Relaxed structures from a DFT study of these cases:
- tricarbonyl(cycloheptatriene)molybdenum adsorbed on a full inhibitor layer of butylphosphonic acid (bound by BuPO3H2 + OH* → PC4H10O3* + H2O; 3.4 per nm²) on amorphous SiO2 with 4.1 OH per nm²
- the reaction [C4H10O3P]* + Mo(cht)(CO)3 → [C4H10O3P]Mo(cht)(CO)2* + CO (Mo(cht)(CO)3 = tricarbonyl(cycloheptatriene)molybdenum) at a full inhibitor layer of butylphosphonic acid (bound by BuPO3H2 + OH* → PC4H10O3* + H2O; 3.4 per nm²) on amorphous SiO2 with 4.1 OH per nm²
- the reaction O-H* + Mo(cht)(CO)3 → O-Mo(CO)3(cht·H)* (Mo(cht)(CO)3 = tricarbonyl(cycloheptatriene)molybdenum) at a full inhibitor layer of butylphosphonic acid (bound by BuPO3H2 + OH* → PC4H10O3* + H2O; 3.4 per nm²) on amorphous SiO2 with 4.1 OH per nm²
- the reaction Mo(cht)(CO)3 → Mo(cht)(CO)2* + CO (Mo(cht)(CO)3 = tricarbonyl(cycloheptatriene)molybdenum) at a full inhibitor layer of butylphosphonic acid (bound by BuPO3H2 + OH* → PC4H10O3* + H2O; 3.4 per nm²) on amorphous SiO2 with 4.1 OH per nm²
- tricarbonyl(cycloheptatriene)molybdenum adsorbed on a full inhibitor layer of butylphosphonic acid (bound by BuPO3H2 + OH* → PC4H10O3* + H2O; 3.4 per nm²), less one molecule per cell, on amorphous SiO2 with 4.1 OH per nm²
- the reaction O-H* + Mo(cht)(CO)3 → O-Mo(CO)3(cht·H)* (Mo(cht)(CO)3 = tricarbonyl(cycloheptatriene)molybdenum) at a full inhibitor layer of butylphosphonic acid (bound by BuPO3H2 + OH* → PC4H10O3* + H2O; 3.4 per nm²), less one molecule per cell, on amorphous SiO2 with 4.1 OH per nm²
- the reaction [C4H10O3P]* + Mo(cht)(CO)3 → [C4H10O3P]Mo(cht)(CO)2* + CO (Mo(cht)(CO)3 = tricarbonyl(cycloheptatriene)molybdenum) at a full inhibitor layer of butylphosphonic acid (bound by BuPO3H2 + OH* → PC4H10O3* + H2O; 3.4 per nm²), less one molecule per cell, on amorphous SiO2 with 4.1 OH per nm²
- the reaction Mo(cht)(CO)3 → Mo(cht)(CO)2* + CO (Mo(cht)(CO)3 = tricarbonyl(cycloheptatriene)molybdenum) at a full inhibitor layer of butylphosphonic acid (bound by BuPO3H2 + OH* → PC4H10O3* + H2O; 3.4 per nm²), less one molecule per cell, on amorphous SiO2 with 4.1 OH per nm²

They can include metastable forms and reference structures, such as a clean host or a free molecule. Learned potentials proposed many of the starting structures, and made any amorphous part.

A slab (C25H56MoO70P4Si29), relaxed in r2SCAN+rVV10 with the first 34 atoms held:
185
Lattice="12.0481 0 0 -0.1842 12.0409 0 0 0 32.5" pbc="T T F"
H 6.495 8.504 6
H 1.397 2.37 6.221
H 5.891 4.253 6.189
H 11.44 11.547 6.236
O 0.269 11.591 6.618
O 0.771 2.226 6.933
O 8.161 3.645 7.092
H 10.633 4.226 7.212
Si 6.606 3.958 7.436
Si 6.571 8.685 7.449
Si 0.771 0.764 7.654
O 7.192 10.182 7.744
H 2.94 4.14 7.884
Si 9.444 3.98 8.027
O 5.941 2.668 8.148
O 7.549 7.546 8.092
O 5.076 8.57 8.086
O 2.237 0.405 8.21
O 6.488 5.182 8.481
O 9.145 0.083 8.704
O 11.695 0.874 8.784
O 9.067 5.368 8.81
O 3.884 10.753 8.875
O 9.703 2.679 8.951
Si 7.654 6.183 8.968
Si 7.948 10.878 9.001
Si 3.326 0.06 9.347
Si 10.2 1.178 9.301
Si 4.285 9.267 9.312
O 8.806 9.659 9.647
O 2.968 8.441 9.835
O 6.863 11.426 10.101
O 5.329 9.28 10.562
O 2.308 11.819 10.685
Si 3.01 4.312 9.334
O 3.017 5.905 9.496
O 4.471 1.165 9.663
Si 5.357 2.521 9.662
O 4.375 3.749 9.984
O 1.798 3.634 10.167
O 7.297 6.477 10.507
Si 2.857 7.039 10.603
O 6.53 2.655 10.785
O 10.322 1.073 10.901
Si 9.22 9.464 11.201
O 1.414 6.838 11.319
O 10.725 9.97 11.404
O 11.724 3.26 11.519
O 4.13 7.06 11.622
O 9.056 3.172 11.721
Si 1.285 3.335 11.676
O 9.019 7.958 11.738
Si 7.122 11.469 11.716
Si 10.454 2.352 11.9
Si 7.668 7.078 11.95
Si 4.985 8.424 11.944
Si 7.612 2.467 11.972
Si 1.999 0.323 12.121
O 7.888 0.879 12.062
O 8.244 10.386 12.092
O 1.979 1.955 12.207
O 0.292 11.887 12.277
O 6.437 7.99 12.512
O 1.604 4.607 12.667
Si 11.466 10.608 12.683
Si 1.092 6.151 12.754
O 5.942 11.182 12.794
O 3.989 9.28 12.894
O 7.963 5.879 12.979
O 0.408 9.417 13.153
O 11.59 6.261 13.255
O 2.699 11.624 13.263
O 10.741 1.809 13.384
O 7.185 2.863 13.483
O 1.863 7.147 13.816
O 10.378 11.178 13.763
Si 3.34 10.307 13.969
Si 1.112 8.537 14.312
Si 10.327 0.629 14.394
Si 5.912 11.354 14.435
Si 8.39 5.731 14.53
H 3.906 6.445 14.485
O 4.811 6.689 14.73
O 6.192 0.879 14.75
O 8.784 0.933 14.765
Si 7.454 1.886 14.758
O 9.095 4.311 14.795
Si 11.113 6.693 14.767
O 9.513 6.891 14.853
O 2.263 9.502 14.901
H 7.934 10.45 14.979
O 4.496 10.808 14.966
O 11.921 8.037 15.236
O 7.016 10.483 15.268
O 7.054 5.984 15.437
O 5.112 4.263 15.493
O 11.303 0.632 15.678
H 9.444 4.169 15.708
P 5.536 5.667 15.71
O 11.636 5.515 15.755
O 7.439 2.693 16.175
O 0.84 2.466 16.346
H 5.09 3.14 16.62
P 0.028 1.322 16.865
H 1.975 0.073 17.046
H 0.859 3.61 17.171
O 5.248 2.444 17.341
O 10.197 4.157 17.287
P 11.375 5.097 17.264
H 3.074 6.205 17.314
C 5.251 6.221 17.383
H 5.393 7.305 17.403
H 0.36 11.122 17.391
O 7.011 0.613 17.528
P 6.76 2.075 17.479
C 1.028 0.035 17.596
O 10.396 10.335 17.607
C 9.222 10.487 17.629
H 10.611 2.652 17.726
O 0.657 4.477 17.741
H 10.402 7.212 17.66
O 8.07 7.532 17.701
C 7.725 8.656 17.688
Mo 7.365 10.529 17.803
O 10.989 1.738 17.912
H 3.785 4.716 17.89
C 3.883 5.805 17.937
H 6.056 5.802 17.997
H 4.489 9.225 18.054
C 11.133 6.594 18.192
H 0.034 7.14 18.179
H 4.015 11.574 18.194
H 7.896 3.933 18.327
C 7.473 3.046 18.811
C 4.938 9.803 18.857
C 4.679 11.127 18.931
H 2.933 1.558 18.964
C 1.262 0.202 19.101
H 1.391 2.356 19.183
H 8.324 2.48 19.203
C 3.71 6.271 19.381
H 3.633 7.362 19.405
H 1.669 11.385 19.44
C 1.978 1.488 19.499
H 5.587 3.847 19.508
H 0.299 0.14 19.615
H 9.635 5.917 19.567
H 1.577 5.969 19.62
C 10.638 6.352 19.618
H 5.728 8.024 19.753
H 10.061 8.405 19.831
C 7.201 9.562 19.795
C 6.52 3.463 19.933
H 4.624 6.022 19.932
C 5.766 9.101 19.904
C 5.222 12.006 19.949
H 2.54 4.568 20.041
C 7.501 10.941 20.027
H 11.275 5.621 20.129
C 2.511 5.659 20.088
H 7.954 8.835 20.082
H 4.8 0.813 20.249
H 7.284 5.448 20.258
C 10.594 7.649 20.416
H 8.504 11.169 20.377
C 6.492 11.91 20.412
H 6.241 2.593 20.53
H 11.614 8.03 20.54
C 7.146 4.523 20.835
H 5.361 9.318 20.905
C 2.204 1.559 21.004
H 7.017 0.648 21.091
H 8.151 4.203 21.132
H 2.482 5.959 21.138
H 2.773 2.447 21.287
H 2.751 0.684 21.362
H 1.251 1.592 21.539
H 8.906 7.114 21.663
H 5.29 5.09 21.812
C 9.934 7.469 21.775
C 6.309 4.798 22.076
H 9.903 8.406 22.333
H 10.472 6.735 22.381
H 6.241 3.906 22.703
H 6.739 5.599 22.68

A slab (C16H48O68P4Si29), relaxed in r2SCAN+rVV10 with the first 34 atoms held:
165
Lattice="12.0481 0 0 -0.1842 12.0409 0 0 0 30" pbc="T T F"
H 6.495 8.504 6
H 1.397 2.37 6.221
H 5.891 4.253 6.189
H 11.44 11.547 6.236
O 0.269 11.591 6.618
O 0.771 2.226 6.933
O 8.161 3.645 7.092
H 10.633 4.226 7.212
Si 6.606 3.958 7.436
Si 6.571 8.685 7.449
Si 0.771 0.764 7.654
O 7.192 10.182 7.744
H 2.94 4.14 7.884
Si 9.444 3.98 8.027
O 5.941 2.668 8.148
O 7.549 7.546 8.092
O 5.076 8.57 8.086
O 2.237 0.405 8.21
O 6.488 5.182 8.481
O 9.145 0.083 8.704
O 11.695 0.874 8.784
O 9.067 5.368 8.81
O 3.884 10.753 8.875
O 9.703 2.679 8.951
Si 7.654 6.183 8.968
Si 7.948 10.878 9.001
Si 3.326 0.06 9.346
Si 10.2 1.178 9.301
Si 4.285 9.267 9.312
O 8.806 9.659 9.647
O 2.968 8.441 9.835
O 6.863 11.426 10.101
O 5.329 9.28 10.562
O 2.308 11.819 10.685
Si 3.007 4.297 9.335
O 2.993 5.891 9.494
O 4.469 1.165 9.657
Si 5.363 2.515 9.67
O 4.379 3.747 9.985
O 1.796 3.598 10.159
O 7.308 6.462 10.514
Si 2.859 7.032 10.597
O 6.518 2.615 10.818
O 10.328 1.094 10.902
Si 9.206 9.473 11.208
O 1.423 6.828 11.334
O 11.71 3.278 11.54
O 10.69 10.011 11.469
O 4.148 7.037 11.598
Si 1.279 3.312 11.67
O 9.029 7.961 11.728
Si 7.095 11.473 11.709
O 9.014 3.164 11.798
Si 10.433 2.364 11.914
Si 7.671 7.093 11.944
Si 4.978 8.416 11.928
Si 7.578 2.425 12.037
Si 2.011 0.293 12.139
O 7.928 0.847 12.077
O 8.189 10.356 12.103
O 1.95 1.926 12.213
O 0.322 11.819 12.345
O 6.442 8.013 12.486
O 1.655 4.577 12.653
O 5.854 11.239 12.714
Si 1.151 6.12 12.77
O 3.932 9.26 12.829
Si 11.431 10.6 12.774
O 7.969 5.942 13.025
O 11.671 6.176 13.344
O 0.269 9.345 13.29
O 2.74 11.619 13.275
O 10.74 1.812 13.389
O 7.07 2.752 13.54
O 1.924 7.143 13.806
O 10.364 11.222 13.853
Si 3.36 10.277 13.958
H 7.864 10.085 14.223
Si 10.288 0.692 14.446
H 3.993 6.854 14.43
Si 1.129 8.487 14.36
Si 5.961 11.225 14.374
Si 8.377 5.862 14.583
O 4.873 7.184 14.673
O 6.222 0.698 14.879
O 8.777 1.03 14.857
Si 7.356 1.836 14.874
O 8.854 4.374 14.905
Si 11.206 6.575 14.864
O 9.625 6.883 14.905
O 2.265 9.494 14.892
O 7.172 10.278 14.864
O 4.564 10.656 14.939
O 0.012 7.878 15.378
O 7.124 6.439 15.474
O 11.29 0.834 15.717
H 9.22 4.163 15.801
O 5.067 4.91 15.768
O 11.622 5.338 15.838
P 5.583 6.291 15.781
O 7.221 2.675 16.245
H 4.871 3.602 16.69
H 3.33 7.769 16.974
O 10.068 3.916 17.207
H 5.792 8.18 17.182
H 10.399 10.69 17.225
P 11.377 0.843 17.298
O 4.918 2.784 17.254
P 11.292 4.785 17.291
C 5.375 7.176 17.317
H 0.11 10.754 17.338
P 6.397 2.397 17.608
O 0.523 1.63 17.711
H 9.924 2.366 17.664
H 0.547 3.03 17.744
C 3.905 7.237 17.741
O 10.015 1.384 17.835
O 0.513 4.091 17.796
H 3.497 6.222 17.8
C 11.231 11.161 17.759
H 10.181 6.778 17.885
H 7.213 4.599 18.039
H 5.975 6.666 18.078
O 6.537 1.046 18.151
H 11.909 6.868 18.223
C 11.027 6.226 18.312
C 7.061 3.705 18.655
H 1.647 8.494 18.776
H 8.053 3.375 18.976
H 4.114 8.963 19.013
C 3.721 7.942 19.08
C 11.135 10.875 19.26
H 11.026 9.793 19.382
H 5.213 4.403 19.518
C 2.263 7.972 19.516
H 1.869 6.957 19.625
H 1.204 10.934 19.635
H 10.216 11.322 19.653
H 9.874 5.222 19.834
C 10.754 5.87 19.774
H 4.322 7.428 19.839
C 6.178 4.013 19.861
H 0.57 0.392 19.995
C 0.288 11.347 20.071
H 11.597 5.293 20.169
H 9.699 7.69 20.222
H 7.085 5.925 20.265
H 5.956 3.085 20.398
H 11.421 7.757 20.541
H 2.138 8.486 20.47
C 10.538 7.114 20.628
C 6.828 5.009 20.814
H 7.779 4.592 21.165
C 0.176 10.933 21.532
H 0.103 9.847 21.63
H 4.995 5.781 21.678
C 5.945 5.351 22.005
H 11.332 11.364 21.994
C 10.282 6.788 22.092
H 1.042 11.262 22.108
H 9.39 6.168 22.205
H 11.123 6.242 22.525
H 5.715 4.456 22.587
H 6.425 6.07 22.67
H 10.134 7.696 22.679

A slab (C26H56MoO71P4Si29), relaxed in r2SCAN+rVV10 with the first 34 atoms held:
187
Lattice="12.0481 0 0 -0.1842 12.0409 0 0 0 32.5" pbc="T T F"
H 6.495 8.504 6
H 1.397 2.37 6.221
H 5.891 4.253 6.189
H 11.44 11.547 6.236
O 0.269 11.591 6.618
O 0.771 2.226 6.933
O 8.161 3.645 7.092
H 10.633 4.226 7.212
Si 6.606 3.958 7.436
Si 6.571 8.685 7.449
Si 0.771 0.764 7.654
O 7.192 10.182 7.744
H 2.94 4.14 7.884
Si 9.444 3.98 8.027
O 5.941 2.668 8.148
O 7.549 7.546 8.092
O 5.076 8.57 8.086
O 2.237 0.405 8.21
O 6.488 5.182 8.481
O 9.145 0.083 8.704
O 11.695 0.874 8.784
O 9.067 5.368 8.81
O 3.884 10.753 8.875
O 9.703 2.679 8.951
Si 7.654 6.183 8.968
Si 7.948 10.878 9.001
Si 3.326 0.06 9.347
Si 10.2 1.178 9.301
Si 4.285 9.267 9.312
O 8.806 9.659 9.647
O 2.968 8.441 9.835
O 6.863 11.426 10.101
O 5.329 9.28 10.562
O 2.308 11.819 10.685
Si 3.008 4.298 9.336
O 2.985 5.892 9.498
O 4.469 1.166 9.658
Si 5.364 2.516 9.672
O 4.383 3.751 9.983
O 1.8 3.596 10.162
O 7.311 6.458 10.516
Si 2.853 7.034 10.601
O 6.514 2.612 10.828
O 10.328 1.094 10.901
Si 9.205 9.471 11.209
O 1.419 6.832 11.343
O 11.709 3.281 11.533
O 10.689 10.006 11.467
O 4.144 7.038 11.599
Si 1.277 3.313 11.672
O 9.029 7.959 11.73
Si 7.098 11.478 11.705
O 9.014 3.167 11.796
Si 10.434 2.366 11.91
Si 7.671 7.091 11.947
Si 4.978 8.414 11.927
Si 7.582 2.423 12.042
Si 2.011 0.295 12.138
O 7.94 0.847 12.074
O 8.184 10.353 12.103
O 1.948 1.927 12.216
O 0.323 11.818 12.337
O 6.445 8.018 12.482
O 1.646 4.579 12.657
O 5.846 11.264 12.703
Si 1.141 6.121 12.779
O 3.94 9.262 12.834
Si 11.439 10.594 12.769
O 7.96 5.948 13.037
O 0.286 9.343 13.278
O 2.74 11.619 13.275
O 10.743 1.812 13.383
O 11.663 6.18 13.358
O 7.093 2.734 13.555
O 1.922 7.14 13.815
O 10.378 11.214 13.851
Si 3.36 10.277 13.959
H 7.847 10.067 14.16
Si 10.316 0.686 14.443
H 3.952 6.852 14.359
Si 1.129 8.489 14.365
Si 5.96 11.231 14.359
Si 8.357 5.878 14.601
O 4.854 7.117 14.606
O 7.182 10.283 14.822
O 6.239 0.69 14.905
O 8.8 1.007 14.859
Si 7.388 1.814 14.88
O 8.822 4.39 14.937
Si 11.192 6.588 14.877
O 9.608 6.897 14.915
O 2.269 9.494 14.895
O 4.567 10.665 14.937
O 5.203 4.708 15.343
O 0.001 7.894 15.376
O 7.085 6.456 15.48
P 5.546 6.12 15.632
O 11.333 0.841 15.697
H 9.218 4.181 15.825
O 11.605 5.361 15.861
O 7.282 2.616 16.285
H 4.994 3.666 16.451
H 3.004 6.621 16.536
H 6.733 10.124 17.114
O 4.976 2.979 17.194
O 10.056 3.908 17.198
C 5.055 6.69 17.247
H 10.376 10.705 17.196
P 11.367 0.842 17.287
P 11.258 4.803 17.313
H 5.271 7.762 17.303
H 0.087 10.74 17.285
C 3.555 6.405 17.46
H 9.902 2.35 17.641
P 6.391 2.473 17.601
O 0.48 1.65 17.745
H 3.413 5.338 17.655
C 11.222 11.157 17.726
O 9.972 1.359 17.76
H 0.511 3.071 17.792
O 0.485 4.126 17.83
H 4.504 10.461 17.787
H 10.048 6.728 17.903
H 5.668 6.197 18.006
O 6.327 1.084 18.115
H 7.465 4.513 18.137
H 11.77 6.934 18.215
C 6.56 10.039 18.181
C 10.934 6.236 18.325
H 3.032 8.295 18.344
H 8.646 9.975 18.431
H 1.871 7.004 18.624
C 2.941 7.231 18.587
C 5.191 10.22 18.593
C 7.161 3.635 18.719
C 7.704 9.909 18.969
H 8.082 3.161 19.074
C 11.154 10.871 19.23
C 3.202 1.427 19.325
H 10.855 9.825 19.362
H 1.201 10.485 19.496
H 5.39 4.561 19.551
O 3.113 2.499 19.666
H 10.363 11.475 19.683
H 0.926 0.104 19.791
C 10.7 5.886 19.797
Mo 6.492 11.787 19.843
C 6.278 4.026 19.904
H 9.906 5.137 19.878
C 3.558 6.957 19.95
C 4.667 10.258 19.887
H 4.621 7.206 19.962
H 3.636 10.595 19.961
C 0.425 11.113 19.952
H 11.605 5.428 20.207
H 3.448 5.904 20.221
H 9.419 7.57 20.188
H 5.91 3.128 20.402
H 7.399 5.794 20.425
C 7.731 9.944 20.388
C 8.225 0.73 20.487
H 11.119 7.871 20.491
C 10.328 7.122 20.608
H 3.082 7.558 20.726
H 8.713 10.024 20.842
O 9.147 1.306 20.915
C 7.043 4.875 20.913
H 6.468 8.241 20.941
C 5.425 10.163 21.079
C 5.855 0.821 21.231
H 7.938 4.321 21.219
C 6.65 9.292 21.217
C 0.326 10.827 21.443
H 0.039 9.789 21.632
H 5.331 5.805 21.871
H 1.278 11.007 21.944
H 11.624 11.469 21.91
H 4.892 10.402 21.993
O 5.352 1.391 22.116
C 6.213 5.22 22.141
C 10.124 6.823 22.085
H 9.333 6.085 22.23
H 6.96 9.3 22.262
H 11.036 6.425 22.535
H 5.872 4.311 22.639
H 9.846 7.724 22.634
H 6.79 5.805 22.859

A slab (C25H56MoO70P4Si29), relaxed in r2SCAN+rVV10 with the first 34 atoms held:
185
Lattice="12.0481 0 0 -0.1842 12.0409 0 0 0 32.5" pbc="T T F"
H 6.495 8.504 6
H 1.397 2.37 6.221
H 5.891 4.253 6.189
H 11.44 11.547 6.236
O 0.269 11.591 6.618
O 0.771 2.226 6.933
O 8.161 3.645 7.092
H 10.633 4.226 7.212
Si 6.606 3.958 7.436
Si 6.571 8.685 7.449
Si 0.771 0.764 7.654
O 7.192 10.182 7.744
H 2.94 4.14 7.884
Si 9.444 3.98 8.027
O 5.941 2.668 8.148
O 7.549 7.546 8.092
O 5.076 8.57 8.086
O 2.237 0.405 8.21
O 6.488 5.182 8.481
O 9.145 0.083 8.704
O 11.695 0.874 8.784
O 9.067 5.368 8.81
O 3.884 10.753 8.875
O 9.703 2.679 8.951
Si 7.654 6.183 8.968
Si 7.948 10.878 9.001
Si 3.326 0.06 9.347
Si 10.2 1.178 9.301
Si 4.285 9.267 9.312
O 8.806 9.659 9.647
O 2.968 8.441 9.835
O 6.863 11.426 10.101
O 5.329 9.28 10.562
O 2.308 11.819 10.685
Si 3.012 4.299 9.337
O 3.009 5.894 9.489
O 4.472 1.163 9.658
Si 5.367 2.512 9.674
O 4.383 3.744 9.987
O 1.798 3.615 10.167
O 7.312 6.455 10.517
Si 2.861 7.032 10.594
O 6.516 2.604 10.834
O 10.329 1.092 10.902
Si 9.208 9.46 11.203
O 1.421 6.828 11.319
O 10.699 9.994 11.425
O 11.71 3.274 11.541
O 4.146 7.041 11.6
Si 1.277 3.322 11.676
O 9.034 7.949 11.73
Si 7.105 11.469 11.707
O 9.019 3.16 11.802
Si 10.438 2.357 11.92
Si 7.673 7.084 11.949
Si 4.984 8.413 11.929
Si 7.589 2.414 12.044
Si 2.009 0.306 12.133
O 7.948 0.839 12.079
O 8.188 10.342 12.099
O 1.958 1.938 12.211
O 0.314 11.842 12.322
O 6.453 8.022 12.477
O 1.631 4.592 12.661
Si 11.44 10.598 12.722
O 5.862 11.264 12.721
Si 1.126 6.136 12.758
O 3.953 9.268 12.838
O 7.947 5.932 13.039
O 0.318 9.367 13.223
O 11.639 6.227 13.303
O 2.735 11.628 13.271
O 10.741 1.802 13.396
O 7.108 2.724 13.563
O 1.908 7.15 13.797
O 10.34 11.19 13.778
Si 3.361 10.289 13.951
H 7.863 10.052 14.242
H 3.977 6.696 14.312
Si 1.126 8.511 14.33
Si 10.325 0.643 14.429
Si 5.967 11.224 14.376
O 4.888 6.975 14.496
Si 8.365 5.872 14.599
Si 11.173 6.636 14.824
O 6.271 0.678 14.936
O 8.826 0.995 14.892
Si 7.414 1.808 14.89
O 8.884 4.402 14.943
O 9.587 6.933 14.879
O 2.266 9.506 14.882
O 7.153 10.244 14.864
O 4.558 10.682 14.942
O -0.028 7.947 15.326
O 7.092 6.409 15.494
O 11.349 0.625 15.67
P 5.542 6.213 15.729
H 9.286 4.19 15.822
O 5.094 4.809 15.797
O 11.605 5.409 15.79
O 7.307 2.665 16.258
H 3.135 7.448 16.429
O 1.025 2.214 16.604
H 4.884 3.532 16.728
H 1.309 11.299 16.773
P 0.078 1.118 16.953
H 5.529 8.214 16.982
O 10.226 3.914 17.242
C 5.148 7.203 17.16
O 5.014 2.727 17.307
H 0.906 3.475 17.327
P 11.346 4.915 17.284
C 3.626 7.213 17.378
H 6.813 10.633 17.464
H 9.134 10.929 17.493
P 6.526 2.536 17.639
H 11.867 10.923 17.63
C 0.633 11.653 17.559
H 3.29 6.211 17.666
O 0.652 4.376 17.786
H 10.068 6.812 17.778
H 10.634 2.396 17.857
H 7.16 4.793 17.856
O 11.045 1.5 18.011
H 5.68 6.8 18.027
H 11.781 7.099 18.062
H 3.53 9.228 18.122
H 3.365 11.901 18.059
C 10.971 6.379 18.227
O 6.733 1.217 18.287
H 2.798 1.419 18.27
C 3.172 8.234 18.418
H 2.078 8.286 18.393
C 7.273 10.442 18.43
C 8.677 10.722 18.455
C 7.126 3.947 18.552
C 2.921 0.443 18.745
H 8.16 3.73 18.83
C 1.383 11.8 18.889
H 5.357 10.151 19.236
H 1.524 10.799 19.312
H 10.511 11.238 19.384
H 5.285 4.612 19.474
C 6.416 10.164 19.468
H 0.945 0.308 19.604
C 9.499 10.907 19.59
C 10.747 6.139 19.722
C 6.282 4.276 19.784
C 3.631 7.903 19.831
Mo 7.882 0.263 19.924
H 4.602 1.078 19.944
H 10.018 5.335 19.866
H 9.331 7.741 19.933
H 4.72 7.853 19.901
C 3.629 0.609 20.079
H 7.124 6.243 20.053
H 3.23 6.937 20.15
H 11.679 5.791 20.179
H 10.985 8.22 20.221
C 8.976 1.78 20.334
H 6.131 3.373 20.382
C 10.265 7.414 20.406
H 3.296 8.657 20.545
O 9.616 2.735 20.57
H 3.615 11.685 20.568
C 6.953 5.336 20.65
H 3.044 1.227 20.764
H 7.244 8.685 20.817
C 6.839 9.709 20.841
H 7.942 4.966 20.937
C 9.146 10.876 20.963
C 6.835 1.055 21.375
H 5.958 9.679 21.484
C 7.842 10.669 21.455
H 5.155 6.047 21.639
H 9.905 11.237 21.649
C 6.148 5.671 21.897
C 10.055 7.244 21.902
H 9.338 6.448 22.112
O 6.301 1.485 22.314
H 9.677 8.166 22.349
H 10.99 6.985 22.404
H 6.017 4.783 22.519
H 6.646 6.433 22.499
H 7.718 10.85 22.518

A slab (C26H56MoO71P4Si29), relaxed in r2SCAN+rVV10 with the first 34 atoms held:
187
Lattice="12.0481 0 0 -0.1842 12.0409 0 0 0 32.5" pbc="T T F"
H 6.495 8.504 6
H 1.397 2.37 6.221
H 5.891 4.253 6.189
H 11.44 11.547 6.236
O 0.269 11.591 6.618
O 0.771 2.226 6.933
O 8.161 3.645 7.092
H 10.633 4.226 7.212
Si 6.606 3.958 7.436
Si 6.571 8.685 7.449
Si 0.771 0.764 7.654
O 7.192 10.182 7.744
H 2.94 4.14 7.884
Si 9.444 3.98 8.027
O 5.941 2.668 8.148
O 7.549 7.546 8.092
O 5.076 8.57 8.086
O 2.237 0.405 8.21
O 6.488 5.182 8.481
O 9.145 0.083 8.704
O 11.695 0.874 8.784
O 9.067 5.368 8.81
O 3.884 10.753 8.875
O 9.703 2.679 8.951
Si 7.654 6.183 8.968
Si 7.948 10.878 9.001
Si 3.326 0.06 9.347
Si 10.2 1.178 9.301
Si 4.285 9.267 9.312
O 8.806 9.659 9.647
O 2.968 8.441 9.835
O 6.863 11.426 10.101
O 5.329 9.28 10.562
O 2.308 11.819 10.685
Si 3.007 4.297 9.336
O 2.991 5.891 9.495
O 4.47 1.165 9.657
Si 5.364 2.515 9.672
O 4.381 3.748 9.985
O 1.796 3.597 10.16
O 7.304 6.461 10.513
Si 2.856 7.032 10.598
O 6.514 2.608 10.829
O 10.329 1.097 10.902
Si 9.203 9.47 11.208
O 1.423 6.83 11.339
O 11.707 3.283 11.54
O 10.687 10.005 11.468
O 4.146 7.037 11.598
Si 1.276 3.314 11.671
O 9.025 7.958 11.727
Si 7.098 11.477 11.706
O 9.011 3.165 11.806
Si 10.433 2.366 11.916
Si 7.669 7.088 11.944
Si 4.977 8.413 11.927
Si 7.579 2.42 12.047
Si 2.005 0.293 12.137
O 7.942 0.845 12.078
O 8.179 10.348 12.102
O 1.942 1.926 12.213
O 0.319 11.813 12.341
O 6.438 8.005 12.49
O 1.657 4.578 12.653
O 5.849 11.266 12.708
Si 1.155 6.121 12.776
O 3.938 9.264 12.829
Si 11.43 10.593 12.773
O 7.975 5.937 13.021
O 0.266 9.34 13.294
O 2.736 11.621 13.272
O 10.74 1.81 13.389
O 11.678 6.176 13.352
O 7.075 2.728 13.557
O 1.931 7.146 13.809
O 10.359 11.216 13.844
Si 3.355 10.279 13.953
H 7.831 10.043 14.172
Si 10.305 0.685 14.447
Si 1.128 8.486 14.367
Si 5.96 11.23 14.363
H 3.965 6.95 14.464
Si 8.374 5.875 14.584
O 4.846 7.257 14.737
O 7.177 10.283 14.837
O 6.238 0.685 14.923
O 8.795 1.025 14.874
Si 7.375 1.821 14.89
O 8.816 4.383 14.928
Si 11.211 6.571 14.875
O 9.63 6.883 14.905
O 2.265 9.498 14.89
O 4.559 10.672 14.93
O 5.145 4.841 15.44
O 7.118 6.491 15.448
O 0.017 7.874 15.386
O 11.327 0.816 15.701
P 5.581 6.233 15.705
H 9.23 4.158 15.803
O 11.619 5.33 15.842
O 7.252 2.642 16.282
H 4.985 3.784 16.535
H 10.472 10.588 17.042
O 10.091 3.823 17.143
H 3.33 7.626 17.172
P 11.363 0.766 17.29
O 4.987 3.085 17.267
P 11.296 4.713 17.273
H 5.213 10.831 17.299
C 5.316 6.821 17.36
H 5.754 7.822 17.436
H 7.423 10.051 17.375
H 0.155 10.715 17.353
H 3.355 5.892 17.507
H 9.906 2.277 17.629
P 6.402 2.555 17.629
H 0.538 2.952 17.737
O 0.531 4.015 17.737
C 11.219 11.067 17.686
O 9.975 1.29 17.777
O 0.491 1.549 17.76
C 3.836 6.846 17.755
H 5.885 6.166 18.028
H 10.076 6.591 18.001
H 7.6 4.548 18.085
O 6.329 1.181 18.179
H 11.811 6.82 18.222
C 5.549 10.421 18.245
C 6.85 9.979 18.292
C 10.995 6.103 18.351
C 7.248 3.711 18.699
H 3.62 10.953 19.01
H 8.143 3.194 19.061
H 1.769 8.175 19.083
C 3.664 7.133 19.243
H 10.995 9.616 19.233
C 10.972 10.71 19.154
H 8.521 9.108 19.268
C 4.6 10.592 19.302
H 1.626 6.439 19.421
H 9.961 11.022 19.433
H 5.536 4.75 19.506
H 4.249 8.017 19.508
C 7.454 9.243 19.457
C 2.21 7.337 19.635
H 7.023 8.232 19.558
C 10.863 5.687 19.819
H 4.078 6.297 19.815
H 0.949 11.067 19.794
C 6.405 4.198 19.876
H 10.053 4.959 19.925
Mo 6.437 11.926 19.936
H 0.041 0.357 20.104
H 11.779 5.178 20.132
C -0.069 11.308 20.126
C 3.184 2.364 20.162
H 7.695 5.88 20.262
C 8.35 0.652 20.436
H 5.998 3.349 20.423
H 9.675 7.376 20.423
O 2.535 1.533 20.558
H 11.405 7.619 20.57
C 10.607 6.885 20.725
H 2.111 7.554 20.7
C 4.824 10.47 20.694
C 7.224 5.062 20.825
C 7.287 10.021 20.752
O 9.338 1.102 20.859
H 8.042 4.452 21.225
C 6.137 1.087 21.348
H 3.978 10.736 21.321
H 8.142 10.001 21.421
C 6.037 10.207 21.381
C 11.76 10.813 21.548
H 5.616 6.296 21.6
H 11.87 9.726 21.611
H 10.758 11.073 21.894
C 6.399 5.629 21.971
O 5.847 1.788 22.238
C 10.538 6.502 22.196
H 0.429 11.262 22.236
H 9.74 5.78 22.377
H 5.92 4.825 22.533
H 11.476 6.049 22.526
H 6.009 10.356 22.455
H 7.019 6.203 22.661
H 10.348 7.375 22.823
